Relaxed structures from a DFT study of an adlayer of PF3 on Al/Co-terminated CoAl(110)

They can include metastable forms and reference structures, such as a clean host or a free molecule. Learned potentials proposed many of the starting structures, and made any amorphous part.

A slab (Al32Co32F12P4), relaxed in rev-vdW-DF2 with the first 32 atoms held:
80
Lattice="9.8332 0 0 -3.2777 9.2708 0 0 0 22.5" pbc="T T F"
Al 0 0 6
Co 2.458 0 6
Al 4.917 0 6
Co 7.375 0 6
Co -0.819 2.318 6
Al 1.639 2.318 6
Co 4.097 2.318 6
Al 6.555 2.318 6
Al -1.639 4.635 6
Co 0.819 4.635 6
Al 3.278 4.635 6
Co 5.736 4.635 6
Co -2.458 6.953 6
Al 0 6.953 6
Co 2.458 6.953 6
Al 4.917 6.953 6
Co 0.819 1.159 8.007
Al 3.278 1.159 8.007
Co 5.736 1.159 8.007
Al 8.194 1.159 8.007
Al 0 3.477 8.007
Co 2.458 3.477 8.007
Al 4.917 3.477 8.007
Co 7.375 3.477 8.007
Co -0.819 5.794 8.007
Al 1.639 5.794 8.007
Co 4.097 5.794 8.007
Al 6.555 5.794 8.007
Al -1.639 8.112 8.007
Co 0.819 8.112 8.007
Al 3.278 8.112 8.007
Co 5.736 8.112 8.007
Al 0 0.001 10.013
Al 4.919 0.002 10.023
Al 1.639 2.317 10.013
Co 4.082 2.332 10.005
Al 6.554 2.316 10.023
Co 8.997 2.326 9.999
Al -1.639 4.636 10.013
Co 0.837 4.627 9.999
Al 3.28 4.637 10.023
Co 5.752 4.622 10.005
Al 0 6.952 10.013
Co 2.443 6.967 10.006
Al 4.915 6.951 10.023
Co 7.357 6.962 9.999
Co -0.802 9.262 9.999
Co 4.113 9.257 10.005
Co 0.82 1.159 11.916
Co 5.736 1.159 11.932
Co -0.819 5.794 11.917
Co 4.098 5.794 11.933
Al 3.283 1.16 12.046
Al 8.19 1.157 12.046
Al 0.002 3.476 12.02
Al 1.644 5.796 12.047
Al 6.551 5.792 12.048
Al -1.638 8.112 12.019
Co 2.448 3.466 12.12
Al 4.918 3.476 12.066
Co 7.388 3.486 12.121
Co 0.809 8.102 12.12
Al 3.278 8.112 12.067
Co 5.749 8.122 12.12
P 2.367 3.464 14.166
P 7.485 3.483 14.166
P 0.714 8.1 14.166
P 5.841 8.126 14.166
F 3.679 0.18 14.944
F 7.789 2.128 14.941
F 1.32 2.551 14.93
F -1.264 4.362 14.922
F 2.031 4.808 14.946
F 6.198 6.786 14.944
F -0.362 7.212 14.921
F -2.952 9.051 14.925
F 3.627 3.063 15.034
F 6.248 3.92 15.048
F 1.955 7.671 15.045
F 4.58 8.512 15.04

A slab (Al32Co32F12P4), relaxed in rev-vdW-DF2 with the first 32 atoms held:
80
Lattice="9.8332 0 0 -3.2777 9.2708 0 0 0 22.5" pbc="T T F"
Al 0 0 6
Co 2.458 0 6
Al 4.917 0 6
Co 7.375 0 6
Co -0.819 2.318 6
Al 1.639 2.318 6
Co 4.097 2.318 6
Al 6.555 2.318 6
Al -1.639 4.635 6
Co 0.819 4.635 6
Al 3.278 4.635 6
Co 5.736 4.635 6
Co -2.458 6.953 6
Al 0 6.953 6
Co 2.458 6.953 6
Al 4.917 6.953 6
Co 0.819 1.159 8.007
Al 3.278 1.159 8.007
Co 5.736 1.159 8.007
Al 8.194 1.159 8.007
Al 0 3.477 8.007
Co 2.458 3.477 8.007
Al 4.917 3.477 8.007
Co 7.375 3.477 8.007
Co -0.819 5.794 8.007
Al 1.639 5.794 8.007
Co 4.097 5.794 8.007
Al 6.555 5.794 8.007
Al -1.639 8.112 8.007
Co 0.819 8.112 8.007
Al 3.278 8.112 8.007
Co 5.736 8.112 8.007
Al 0.001 0 10.012
Al 4.917 0 10.012
Al 1.638 2.318 10.012
Co 4.083 2.332 9.998
Al 6.555 2.318 10.012
Co 9 2.331 9.998
Al -1.638 4.638 10.023
Co 0.837 4.626 10.005
Al 3.278 4.638 10.023
Co 5.754 4.625 10.005
Al -0.001 6.951 10.023
Co 2.44 6.963 10.005
Al 4.916 6.951 10.023
Co 7.357 6.963 10.005
Co -0.806 9.257 9.999
Co 4.111 9.257 9.998
Co 0.819 1.159 11.915
Co 5.736 1.159 11.914
Co -0.82 5.794 11.932
Co 4.097 5.794 11.931
Al 3.277 1.16 12.019
Al 8.194 1.158 12.019
Al 0 3.482 12.046
Al 4.916 3.482 12.047
Al -1.639 8.107 12.046
Al 3.278 8.106 12.047
Co 2.452 3.463 12.12
Co 7.369 3.462 12.12
Al 1.638 5.795 12.067
Al 6.555 5.793 12.067
Co 0.825 8.127 12.12
Co 5.742 8.126 12.12
P 2.479 3.384 14.166
P 7.402 3.37 14.165
P 0.792 8.22 14.166
P 5.716 8.212 14.166
F 9.521 0.229 14.927
F 4.535 0.266 14.919
F 1.961 2.095 14.931
F 6.931 2.056 14.92
F -1.052 3.53 14.942
F 3.861 3.504 14.944
F -0.586 8.054 14.943
F 4.334 8.102 14.945
F 1.691 4.444 15.036
F 6.58 4.392 15.048
F 1.62 7.203 15.049
F 6.5 7.15 15.038

A slab (Al32Co32F15P5), relaxed in rev-vdW-DF2 with the first 32 atoms held:
84
Lattice="9.8332 0 0 -3.2777 9.2708 0 0 0 22.5" pbc="T T F"
Al 0 0 6
Co 2.458 0 6
Al 4.917 0 6
Co 7.375 0 6
Co -0.819 2.318 6
Al 1.639 2.318 6
Co 4.097 2.318 6
Al 6.555 2.318 6
Al -1.639 4.635 6
Co 0.819 4.635 6
Al 3.278 4.635 6
Co 5.736 4.635 6
Co -2.458 6.953 6
Al 0 6.953 6
Co 2.458 6.953 6
Al 4.917 6.953 6
Co 0.819 1.159 8.007
Al 3.278 1.159 8.007
Co 5.736 1.159 8.007
Al 8.194 1.159 8.007
Al 0 3.477 8.007
Co 2.458 3.477 8.007
Al 4.917 3.477 8.007
Co 7.375 3.477 8.007
Co -0.819 5.794 8.007
Al 1.639 5.794 8.007
Co 4.097 5.794 8.007
Al 6.555 5.794 8.007
Al -1.639 8.112 8.007
Co 0.819 8.112 8.007
Al 3.278 8.112 8.007
Co 5.736 8.112 8.007
Co 2.422 0.023 10.015
Al 4.901 0.002 10.003
Al 9.819 0.001 10.049
Co -0.8 2.303 10.011
Al 1.632 2.326 10.047
Co 4.093 2.313 10.025
Al 6.562 2.309 10.007
Al -1.624 4.631 10.011
Co 0.833 4.641 10.023
Al 3.291 4.63 9.994
Co 5.747 4.632 9.975
Al 4.924 6.945 9.993
Co -2.457 6.957 10.032
Al -0.004 6.967 9.999
Co 2.46 6.952 9.964
Co 4.093 9.259 10.021
Co 7.399 3.452 11.918
Co 4.116 5.79 11.899
Co 0.797 8.122 11.913
Al 8.148 1.138 12.036
Al -0.002 3.53 12.043
Al 4.987 3.459 12.006
Al 6.626 5.719 12.024
Al 1.672 5.816 12
Al 3.236 8.095 11.99
Co 5.701 1.123 12.101
Al 3.24 1.164 12.052
Co 2.532 3.528 12.11
Co -0.761 5.858 12.09
Co 5.68 8.005 12.119
Al -1.679 8.156 12.05
Co 0.761 1.199 12.158
P 5.426 7.288 14.034
P 5.582 0.865 14.128
P 2.966 3.766 14.106
P -0.563 6.3 14.078
P 0.339 1.439 14.166
F 6.282 5.965 14.449
F 4.464 4.139 14.53
F 4.043 6.712 14.575
F 8.667 1.19 14.659
F 0.814 6.805 14.694
F -1.403 7.508 14.714
F 4.212 0.403 14.79
F 0.363 2.895 14.826
F 3.172 9.049 14.89
F 5.912 2.044 15.124
F 2.894 2.54 15.107
F 2.26 4.792 15.07
F -0.903 5.247 15.2
F 1.056 0.687 15.34
F 5.78 8.05 15.366

A slab (Al32Co32F15P5), relaxed in rev-vdW-DF2 with the first 32 atoms held:
84
Lattice="9.8332 0 0 -3.2777 9.2708 0 0 0 22.5" pbc="T T F"
Al 0 0 6
Co 2.458 0 6
Al 4.917 0 6
Co 7.375 0 6
Co -0.819 2.318 6
Al 1.639 2.318 6
Co 4.097 2.318 6
Al 6.555 2.318 6
Al -1.639 4.635 6
Co 0.819 4.635 6
Al 3.278 4.635 6
Co 5.736 4.635 6
Co -2.458 6.953 6
Al 0 6.953 6
Co 2.458 6.953 6
Al 4.917 6.953 6
Co 0.819 1.159 8.007
Al 3.278 1.159 8.007
Co 5.736 1.159 8.007
Al 8.194 1.159 8.007
Al 0 3.477 8.007
Co 2.458 3.477 8.007
Al 4.917 3.477 8.007
Co 7.375 3.477 8.007
Co -0.819 5.794 8.007
Al 1.639 5.794 8.007
Co 4.097 5.794 8.007
Al 6.555 5.794 8.007
Al -1.639 8.112 8.007
Co 0.819 8.112 8.007
Al 3.278 8.112 8.007
Co 5.736 8.112 8.007
Al 4.935 0.001 9.999
Al 1.628 2.321 9.997
Co 4.075 2.336 9.994
Al 6.547 2.318 10.004
Co 8.988 2.319 9.997
Co 0.829 4.625 9.995
Al 3.26 4.634 10.048
Co 5.714 4.635 10.039
Al 8.176 4.64 10.007
Al 0.011 6.951 10.008
Co 2.471 6.951 10.032
Al 4.929 6.951 10.044
Co 7.363 6.962 10
Al -3.265 9.264 10.011
Co -0.794 9.268 9.996
Co 4.13 9.255 10
Co 0.816 1.173 11.913
Co 5.75 1.163 11.908
Co -0.829 5.802 11.911
Al 8.201 1.134 12.033
Al 3.304 1.172 11.988
Al -0.084 3.513 11.975
Al 1.593 5.804 12.043
Al -1.554 8.105 11.999
Al 3.33 8.126 12.031
Co 2.364 3.404 12.143
Co 7.322 3.442 12.104
Al 4.87 3.465 12.053
Co 4.067 5.795 12.128
Al 6.567 5.77 12.053
Co 5.827 8.121 12.148
Co 0.885 8.158 12.094
P 1.768 2.979 14.076
P 7.256 3.135 14.126
P 6.407 8.075 14.129
P 1.04 8.566 14.093
P 3.827 5.804 14.168
F 1.097 1.57 14.424
F -1.875 8.381 14.453
F 3.555 0.544 14.729
F 8.213 2.047 14.785
F 5.935 2.602 14.829
F 0.585 3.814 14.756
F 2.372 5.579 14.79
F 2.435 8.957 14.75
F 6.492 6.687 14.906
F 4.593 4.809 15.12
F 4.056 7.094 15.063
F 7.577 4.287 15.151
F 0.597 7.522 15.187
F 2.734 2.981 15.321
F 5.836 8.943 15.305

A slab (Al32Co32F15P5), relaxed in rev-vdW-DF2 with the first 32 atoms held:
84
Lattice="9.8332 0 0 -3.2777 9.2708 0 0 0 22.5" pbc="T T F"
Al 0 0 6
Co 2.458 0 6
Al 4.917 0 6
Co 7.375 0 6
Co -0.819 2.318 6
Al 1.639 2.318 6
Co 4.097 2.318 6
Al 6.555 2.318 6
Al -1.639 4.635 6
Co 0.819 4.635 6
Al 3.278 4.635 6
Co 5.736 4.635 6
Co -2.458 6.953 6
Al 0 6.953 6
Co 2.458 6.953 6
Al 4.917 6.953 6
Co 0.819 1.159 8.007
Al 3.278 1.159 8.007
Co 5.736 1.159 8.007
Al 8.194 1.159 8.007
Al 0 3.477 8.007
Co 2.458 3.477 8.007
Al 4.917 3.477 8.007
Co 7.375 3.477 8.007
Co -0.819 5.794 8.007
Al 1.639 5.794 8.007
Co 4.097 5.794 8.007
Al 6.555 5.794 8.007
Al -1.639 8.112 8.007
Co 0.819 8.112 8.007
Al 3.278 8.112 8.007
Co 5.736 8.112 8.007
Co -0.788 2.311 9.994
Al 1.652 2.314 9.993
Co 4.102 2.317 9.962
Al 6.566 2.317 9.985
Al 3.278 4.636 9.999
Al 8.183 4.644 9.995
Co 0.799 4.652 9.997
Co 5.714 4.653 10.003
Co 2.447 6.941 10.036
Al 4.905 6.957 10.046
Co -0.818 9.258 10.03
Al 1.648 9.262 9.992
Co 4.122 9.253 10.002
Al 0.005 0.004 10.051
Al -0.017 6.95 10.051
Co 7.36 6.963 10.05
Co 5.761 1.143 11.892
Co 2.476 3.487 11.896
Co 7.381 3.496 11.905
Al 3.339 1.162 11.98
Al 8.187 1.222 12.02
Al 4.969 3.405 12.021
Al 0.024 3.477 11.98
Al 6.484 5.821 12.029
Al 3.267 8.091 12.022
Co 0.907 1.215 12.12
Co -0.894 5.718 12.138
Co 4.054 5.707 12.137
Al 1.594 5.786 12.054
Al -1.645 8.111 12.088
Co 0.835 8.128 12.106
Co 5.704 8.178 12.162
P 1.314 1.711 14.076
P 4.006 5.099 14.104
P -1.338 5.233 14.092
P 0.892 8.25 14.15
P 5.287 8.585 14.151
F 2.821 2.031 14.521
F 4.825 3.746 14.472
F 7.944 3.788 14.51
F 8.409 0.86 14.603
F 3.835 8.224 14.704
F 0.652 2.981 14.761
F 7.342 6.021 14.848
F 4.772 0.23 14.905
F 2.674 4.71 14.86
F 1.609 7.144 15.021
F -0.48 8.194 14.953
F 1.064 0.764 15.312
F -0.279 5.351 15.252
F 4.631 5.902 15.309
F 6.062 8.107 15.424

A slab (Al32Co32F15P5), relaxed in rev-vdW-DF2 with the first 32 atoms held:
84
Lattice="9.8332 0 0 -3.2777 9.2708 0 0 0 22.5" pbc="T T F"
Al 0 0 6
Co 2.458 0 6
Al 4.917 0 6
Co 7.375 0 6
Co -0.819 2.318 6
Al 1.639 2.318 6
Co 4.097 2.318 6
Al 6.555 2.318 6
Al -1.639 4.635 6
Co 0.819 4.635 6
Al 3.278 4.635 6
Co 5.736 4.635 6
Co -2.458 6.953 6
Al 0 6.953 6
Co 2.458 6.953 6
Al 4.917 6.953 6
Co 0.819 1.159 8.007
Al 3.278 1.159 8.007
Co 5.736 1.159 8.007
Al 8.194 1.159 8.007
Al 0 3.477 8.007
Co 2.458 3.477 8.007
Al 4.917 3.477 8.007
Co 7.375 3.477 8.007
Co -0.819 5.794 8.007
Al 1.639 5.794 8.007
Co 4.097 5.794 8.007
Al 6.555 5.794 8.007
Al -1.639 8.112 8.007
Co 0.819 8.112 8.007
Al 3.278 8.112 8.007
Co 5.736 8.112 8.007
Al 4.929 0 10.043
Co 7.358 0.013 9.993
Co -0.815 2.321 9.965
Al 1.648 2.312 9.991
Co 4.11 2.325 10.029
Al 6.561 2.32 10.004
Co 0.821 4.638 10.03
Co 5.705 4.643 10.003
Al 8.188 4.636 9.997
Co -2.441 6.933 9.99
Al 4.903 6.959 9.997
Al -3.266 9.265 9.985
Co -0.788 9.254 10.005
Al 3.266 4.638 10.051
Al -0.003 6.949 10.053
Co 2.443 6.953 10.051
Co 0.85 1.157 11.906
Co 7.358 3.485 11.912
Co 5.735 8.115 11.891
Al 8.29 1.141 11.996
Al 3.332 1.154 11.989
Al -0.023 3.461 11.974
Al 6.518 5.81 11.978
Al -1.687 8.109 12.032
Al 3.277 8.13 12.042
Co 5.849 1.209 12.139
Co 2.417 3.399 12.12
Al 4.905 3.492 12.067
Co -0.869 5.734 12.129
Al 1.619 5.782 12.091
Co 4.092 5.828 12.117
Co 0.79 8.13 12.16
P 6.46 1.307 14.112
P 2.018 2.947 14.087
P -1.376 5.425 14.103
P 4.21 5.944 14.161
P 0.449 8.407 14.179
F 8.046 1.483 14.411
F 1.395 1.537 14.521
F 8.003 4.003 14.638
F 7.199 6.214 14.686
F -1.041 8.237 14.735
F 3.881 0.587 14.829
F 0.959 3.783 14.917
F 4.769 7.223 14.899
F 5.037 4.87 14.974
F 2.887 5.803 15.021
F 6.373 0.037 15.056
F 5.957 2.357 15.165
F 3.146 2.999 15.187
F -0.447 5.745 15.332
F 1.17 7.649 15.346

A slab (Al32Co32F18P6), relaxed in rev-vdW-DF2 with the first 32 atoms held:
88
Lattice="9.8332 0 0 -3.2777 9.2708 0 0 0 22.5" pbc="T T F"
Al 0 0 6
Co 2.458 0 6
Al 4.917 0 6
Co 7.375 0 6
Co -0.819 2.318 6
Al 1.639 2.318 6
Co 4.097 2.318 6
Al 6.555 2.318 6
Al -1.639 4.635 6
Co 0.819 4.635 6
Al 3.278 4.635 6
Co 5.736 4.635 6
Co -2.458 6.953 6
Al 0 6.953 6
Co 2.458 6.953 6
Al 4.917 6.953 6
Co 0.819 1.159 8.007
Al 3.278 1.159 8.007
Co 5.736 1.159 8.007
Al 8.194 1.159 8.007
Al 0 3.477 8.007
Co 2.458 3.477 8.007
Al 4.917 3.477 8.007
Co 7.375 3.477 8.007
Co -0.819 5.794 8.007
Al 1.639 5.794 8.007
Co 4.097 5.794 8.007
Al 6.555 5.794 8.007
Al -1.639 8.112 8.007
Co 0.819 8.112 8.007
Al 3.278 8.112 8.007
Co 5.736 8.112 8.007
Co -0.799 2.294 9.982
Al 1.655 2.308 9.982
Co 4.119 2.304 10.003
Al 6.561 2.307 9.986
Al 3.277 4.642 9.994
Co 5.721 4.646 9.997
Al 8.191 4.641 9.976
Co 0.812 4.665 9.973
Co 2.442 6.96 10.041
Al 4.908 6.96 10.018
Co 7.37 6.959 10.041
Al -3.269 9.269 10.035
Co -0.819 9.262 10.041
Al 1.641 9.264 10.045
Co 4.096 9.262 10.024
Al -0.009 6.961 10.057
Al 0.041 3.464 11.872
Co 2.452 3.486 11.884
Co 7.363 3.49 11.864
Al 3.313 1.151 11.994
Al 8.213 1.158 11.982
Al 4.939 3.458 11.985
Al 1.607 5.788 12.034
Al 6.519 5.797 12.012
Al 3.251 8.126 12.048
Co 0.868 1.233 12.146
Co 5.794 1.188 12.118
Co -0.879 5.692 12.11
Co 4.047 5.815 12.065
Al -1.662 8.112 12.059
Co 5.721 8.116 12.11
Co 0.777 8.12 12.216
F 8.396 3.332 14.011
F 4.59 3.662 14.005
P -1.052 4.912 14.021
P 4.236 5.273 14.019
P 1.252 1.717 14.125
P 5.6 8.293 14.148
P 5.774 1.365 14.179
P 0.636 7.815 14.284
F 2.262 2.928 14.387
F 8.613 0.466 14.756
F 1.645 6.72 14.813
F -0.728 7.203 14.842
F 4.372 1.565 14.881
F 0.24 4.711 14.915
F 5.555 5.535 14.857
F 1.971 0.627 15.016
F 4.428 7.621 15.003
F 6.216 0.149 15.071
F 6.514 2.435 15.068
F 7.833 5.211 15.233
F 6.742 7.912 15.16
F 0.306 2.175 15.3
F 3.308 5.136 15.273
F 0.761 8.659 15.608

A slab (Al32Co32F18P6), relaxed in rev-vdW-DF2 with the first 32 atoms held:
88
Lattice="9.8332 0 0 -3.2777 9.2708 0 0 0 22.5" pbc="T T F"
Al 0 0 6
Co 2.458 0 6
Al 4.917 0 6
Co 7.375 0 6
Co -0.819 2.318 6
Al 1.639 2.318 6
Co 4.097 2.318 6
Al 6.555 2.318 6
Al -1.639 4.635 6
Co 0.819 4.635 6
Al 3.278 4.635 6
Co 5.736 4.635 6
Co -2.458 6.953 6
Al 0 6.953 6
Co 2.458 6.953 6
Al 4.917 6.953 6
Co 0.819 1.159 8.007
Al 3.278 1.159 8.007
Co 5.736 1.159 8.007
Al 8.194 1.159 8.007
Al 0 3.477 8.007
Co 2.458 3.477 8.007
Al 4.917 3.477 8.007
Co 7.375 3.477 8.007
Co -0.819 5.794 8.007
Al 1.639 5.794 8.007
Co 4.097 5.794 8.007
Al 6.555 5.794 8.007
Al -1.639 8.112 8.007
Co 0.819 8.112 8.007
Al 3.278 8.112 8.007
Co 5.736 8.112 8.007
Co 2.475 0.002 10.034
Co -0.805 2.302 9.989
Al 1.655 2.313 9.982
Co 4.118 2.303 10.012
Al 6.552 2.301 10.005
Al -1.639 4.638 9.98
Al 3.278 4.649 9.993
Co 5.719 4.649 9.994
Co 0.809 4.657 9.98
Al 4.897 6.944 10.032
Al -0.006 6.963 10.027
Co 2.445 6.967 10.046
Co 7.367 6.951 10.024
Al -3.271 9.267 9.991
Co 4.087 9.258 10.029
Al 4.926 0.008 10.062
Al 0.041 3.446 11.927
Co 2.462 3.501 11.875
Co 7.354 3.498 11.866
Co 0.816 1.172 12.027
Al 3.325 1.167 12.04
Al 8.194 1.16 11.974
Al 4.944 3.48 11.974
Al 1.607 5.789 12.019
Al 6.527 5.798 12.025
Al -1.653 8.111 12.021
Co 5.751 8.12 12.029
Co -0.854 5.749 12.066
Al 3.243 8.122 12.067
Co 4.039 5.746 12.153
Co 0.781 8.113 12.158
Co 5.795 1.232 12.294
F -0.9 3.393 13.919
P 1.273 1.368 13.998
P -0.927 5.046 13.986
P 5.462 8.258 14.025
F 2.879 1.65 14.091
P 3.958 5.181 14.159
P 0.637 7.942 14.204
P 5.951 1.611 14.386
F 3.943 7.983 14.433
F 2.913 4.057 14.566
F 5.321 4.524 14.654
F 8.768 0.367 14.84
F 7.037 2.618 14.914
F -0.679 7.324 14.895
F 1.351 0.138 14.997
F 0.259 5.016 15.034
F 7.76 5.168 15.047
F 1.665 7.039 14.985
F 0.913 2.391 15.134
F 4.782 2.247 15.231
F 6.127 7.379 15.151
F 0.68 9.108 15.259
F 6.281 0.532 15.489
F 3.775 5.935 15.535

A slab (Al32Co32F18P6), relaxed in rev-vdW-DF2 with the first 32 atoms held:
88
Lattice="9.8332 0 0 -3.2777 9.2708 0 0 0 22.5" pbc="T T F"
Al 0 0 6
Co 2.458 0 6
Al 4.917 0 6
Co 7.375 0 6
Co -0.819 2.318 6
Al 1.639 2.318 6
Co 4.097 2.318 6
Al 6.555 2.318 6
Al -1.639 4.635 6
Co 0.819 4.635 6
Al 3.278 4.635 6
Co 5.736 4.635 6
Co -2.458 6.953 6
Al 0 6.953 6
Co 2.458 6.953 6
Al 4.917 6.953 6
Co 0.819 1.159 8.007
Al 3.278 1.159 8.007
Co 5.736 1.159 8.007
Al 8.194 1.159 8.007
Al 0 3.477 8.007
Co 2.458 3.477 8.007
Al 4.917 3.477 8.007
Co 7.375 3.477 8.007
Co -0.819 5.794 8.007
Al 1.639 5.794 8.007
Co 4.097 5.794 8.007
Al 6.555 5.794 8.007
Al -1.639 8.112 8.007
Co 0.819 8.112 8.007
Al 3.278 8.112 8.007
Co 5.736 8.112 8.007
Co 2.475 0.002 10.034
Co -0.805 2.302 9.99
Al 1.655 2.313 9.982
Co 4.118 2.303 10.013
Al 6.551 2.301 10.006
Al -1.639 4.638 9.979
Al 3.278 4.649 9.993
Co 5.719 4.648 9.994
Co 0.809 4.657 9.98
Al 4.896 6.944 10.032
Al -0.006 6.963 10.027
Co 2.444 6.967 10.046
Co 7.367 6.951 10.024
Al -3.272 9.267 9.991
Co 4.086 9.258 10.029
Al 4.925 0.008 10.063
Al 0.041 3.447 11.927
Co 2.462 3.501 11.875
Co 7.354 3.498 11.866
Co 0.816 1.173 12.027
Al 3.325 1.167 12.041
Al 8.194 1.16 11.974
Al 4.944 3.479 11.975
Al 1.606 5.789 12.019
Al 6.526 5.799 12.025
Al -1.654 8.111 12.02
Co 5.751 8.119 12.028
Co -0.854 5.749 12.066
Al 3.242 8.122 12.068
Co 4.038 5.745 12.152
Co 0.78 8.113 12.158
Co 5.794 1.232 12.296
F -0.909 3.392 13.916
P 1.269 1.366 14
P -0.933 5.045 13.986
P 5.458 8.256 14.023
F 2.873 1.65 14.098
P 3.955 5.179 14.159
P 0.633 7.939 14.203
P 5.949 1.608 14.39
F 3.936 7.981 14.425
F 2.905 4.059 14.566
F 5.314 4.517 14.653
F 8.761 0.364 14.839
F 7.034 2.614 14.922
F -0.685 7.321 14.893
F 1.344 0.136 14.998
F 0.248 5.012 15.039
F 7.749 5.168 15.042
F 1.659 7.032 14.984
F 0.903 2.389 15.135
F 4.778 2.241 15.235
F 6.118 7.376 15.151
F 0.677 9.103 15.26
F 6.277 0.526 15.491
F 3.774 5.934 15.534

A slab (Al32Co32F21P7), relaxed in rev-vdW-DF2 with the first 32 atoms held:
92
Lattice="9.8332 0 0 -3.2777 9.2708 0 0 0 22.5" pbc="T T F"
Al 0 0 6
Co 2.458 0 6
Al 4.917 0 6
Co 7.375 0 6
Co -0.819 2.318 6
Al 1.639 2.318 6
Co 4.097 2.318 6
Al 6.555 2.318 6
Al -1.639 4.635 6
Co 0.819 4.635 6
Al 3.278 4.635 6
Co 5.736 4.635 6
Co -2.458 6.953 6
Al 0 6.953 6
Co 2.458 6.953 6
Al 4.917 6.953 6
Co 0.819 1.159 8.007
Al 3.278 1.159 8.007
Co 5.736 1.159 8.007
Al 8.194 1.159 8.007
Al 0 3.477 8.007
Co 2.458 3.477 8.007
Al 4.917 3.477 8.007
Co 7.375 3.477 8.007
Co -0.819 5.794 8.007
Al 1.639 5.794 8.007
Co 4.097 5.794 8.007
Al 6.555 5.794 8.007
Al -1.639 8.112 8.007
Co 0.819 8.112 8.007
Al 3.278 8.112 8.007
Co 5.736 8.112 8.007
Co 7.379 0.016 9.983
Al 9.821 0.008 9.985
Al 1.634 2.323 9.988
Co 4.107 2.312 9.997
Al 6.553 2.34 10.029
Co 8.995 2.355 10.027
Co 0.82 4.631 10.039
Al 3.294 4.631 10.012
Co 5.75 4.649 10.036
Al -0.015 6.926 10.025
Co 2.466 6.916 10
Al 4.931 6.947 9.998
Co -2.456 6.959 10.039
Co -0.843 9.259 9.98
Al 1.64 9.256 9.964
Al -1.646 4.658 10.088
Al 3.254 1.093 11.924
Co 0.804 8.109 11.874
Al 3.339 8.087 11.881
Co 5.69 1.083 12.038
Co 0.742 1.198 11.962
Al 8.112 1.188 11.973
Co 2.528 3.404 12.019
Al 4.938 3.469 11.991
Al -0.041 3.566 12.025
Al 1.625 5.764 12.027
Al -1.606 8.137 12.028
Co 5.757 8.15 12.035
Co 4.108 5.809 12.084
Al 6.568 5.815 12.055
Co 7.297 3.518 12.247
Co -0.799 5.88 12.389
P 0.293 1.623 13.89
F 1.749 8.11 13.86
P 5.535 0.397 13.987
P 2.915 2.875 13.954
P 6.132 8.041 14.047
F 0.236 3.261 14.084
P 3.67 5.894 14.102
F 2.847 1.245 14.199
F 2.04 5.717 14.166
F 8.572 1.449 14.263
F 4.418 2.922 14.447
P 7.114 3.486 14.366
F -2.125 8.299 14.39
P -0.567 6.139 14.598
F 6.046 6.59 14.638
F 6.839 0.038 14.754
F 6.174 4.48 15.106
F 3.668 7.142 15.051
F 6.521 2.264 15.198
F 0.008 7.488 15.176
F 4.729 0.591 15.332
F 0.715 1.365 15.388
F 2.319 3.21 15.374
F 8.27 3.649 15.435
F 3.91 4.992 15.372
F 5.711 8.664 15.439
F 0.308 5.213 15.532
F -1.774 6.12 15.612

A slab (Al32Co32F21P7), relaxed in rev-vdW-DF2 with the first 32 atoms held:
92
Lattice="9.8332 0 0 -3.2777 9.2708 0 0 0 22.5" pbc="T T F"
Al 0 0 6
Co 2.458 0 6
Al 4.917 0 6
Co 7.375 0 6
Co -0.819 2.318 6
Al 1.639 2.318 6
Co 4.097 2.318 6
Al 6.555 2.318 6
Al -1.639 4.635 6
Co 0.819 4.635 6
Al 3.278 4.635 6
Co 5.736 4.635 6
Co -2.458 6.953 6
Al 0 6.953 6
Co 2.458 6.953 6
Al 4.917 6.953 6
Co 0.819 1.159 8.007
Al 3.278 1.159 8.007
Co 5.736 1.159 8.007
Al 8.194 1.159 8.007
Al 0 3.477 8.007
Co 2.458 3.477 8.007
Al 4.917 3.477 8.007
Co 7.375 3.477 8.007
Co -0.819 5.794 8.007
Al 1.639 5.794 8.007
Co 4.097 5.794 8.007
Al 6.555 5.794 8.007
Al -1.639 8.112 8.007
Co 0.819 8.112 8.007
Al 3.278 8.112 8.007
Co 5.736 8.112 8.007
Co 8.99 2.314 9.936
Co -0.785 9.245 9.937
Al 0.006 0.031 10.05
Co 7.37 0.007 10.032
Al 1.639 2.265 10.013
Co 4.107 2.33 10.037
Co 0.847 4.619 9.962
Al 8.184 4.633 10.014
Al 3.299 4.661 9.992
Al 0 6.954 9.995
Co 2.448 6.965 9.999
Al 4.898 6.965 10.038
Co 7.337 6.963 10.035
Al 6.555 2.324 10.087
Co 5.742 4.639 10.092
Al 1.64 9.265 10.056
Al 0.068 3.403 11.851
Co 2.466 3.5 11.949
Co -0.781 5.792 11.874
Al -1.709 8.171 11.941
Al 8.265 1.137 12.023
Al 3.277 1.159 11.992
Al 1.623 5.785 11.993
Co 5.737 1.123 12.137
Co 7.64 3.425 12.139
Al 4.875 3.496 12.104
Co 4.002 5.835 12.057
Al 6.475 5.837 12.111
Co 0.782 8.026 12.124
Al 3.234 8.118 12.086
Co 5.659 8.133 12.091
F 1.808 0.473 12.874
P 1.599 2.918 13.71
F 5.521 3.682 13.689
F 6.906 5.79 13.789
Co -0.413 2.389 14.133
P 8.217 4.1 14.102
P 3.653 5.811 14.107
P 0.195 8.002 14.144
P 5.884 8.489 14.117
P 5.649 1.37 14.252
F -0.485 5.25 14.258
F -1.297 7.473 14.383
F 2.184 5.379 14.59
F 0.471 0.162 14.751
F 3.522 7.214 14.837
F 8.053 0.081 14.876
F 3.16 0.051 14.959
F 4.45 2.032 15.014
F 5.623 0.037 15.107
F 6.747 2.052 15.157
F 2.308 3.002 15.161
F 4.41 5.111 15.285
F 6.008 7.43 15.276
F 0.827 7.232 15.35
F 7.588 4.37 15.543
P -0.198 2.488 16.303
F 0.233 3.875 16.889
F 0.862 1.572 17.005
F 8.422 2.177 17.246
